Crystal record: La2SnN2S2 (P-6m2)

La2SnN2S2 was built from La2ZrN2S2 (P-6m2; itself a randomly generated crystal) by replacing Zr by Sn.

The geometry is from r2SCAN (VASP, 520 eV cutoff) under symmetry constraints. Values from PBE (VASP) and the machine-learned potential PET-MAD-S 1.6 follow a separate relaxation.

Computing times, on virtual CPUs of a shared server
Method | k-points | One run
r2SCAN (VASP) | 8×8×2 | 8.7 min on 1 CPU
PBE (VASP) | 8×8×2 | 2.5 min on 1 CPU
HSE06 (VASP) | 4×4×1 | 3.1 min on 1 CPU
PET-MAD-S 1.6 | n/a | under 1 s on 1 CPU
One run is the wall time to compute the 7-atom cell from scratch, at fixed geometry with those k-points, plus any analysis of its bands, orbitals and charges, which differs between methods.

A machine-learned potential finds that this structure, once disturbed, distorts and gains at least 65 meV per atom. The formation energy's elemental references include the S8 molecule. A review of the runs doubts the band gap from HSE06 (VASP), as the step to a band edge, which was taken from another method's bands, may not hold here.

The crystal is hexagonal (P-6m2). Its primitive cell in JSON:
{"lattice_angstrom": [[3.7068, 0.0, 0.0], [-1.8534, 3.2102, 0.0], [0.0, 0.0, 12.0765]], "species": ["N", "N", "S", "S", "Sn", "La", "La"], "fractional": [[0.0, 0.0, 0.0], [0.6667, 0.3333, 0.5], [0.0, 0.0, 0.7196], [0.0, 0.0, 0.2804], [0.0, 0.0, 0.5], [0.3333, 0.6667, 0.1307], [0.3333, 0.6667, 0.8693]]}

Sn has 3 N at 2.14 and 2 S at 2.65 Å.

Formation energy (eV/atom): r2SCAN gives −0.995, PBE gives −0.776, PET-MAD-S 1.6 gives −1.015
Volume per atom (Å³): r2SCAN gives 20.53, PBE gives 20.89, PET-MAD-S 1.6 gives 20.46

It has no band gap in r2SCAN. mBJ in the program VASP has no result, as it failed a test of convergence.

At 0 K, PET-MAD-S 1.6 finds it unstable against strain.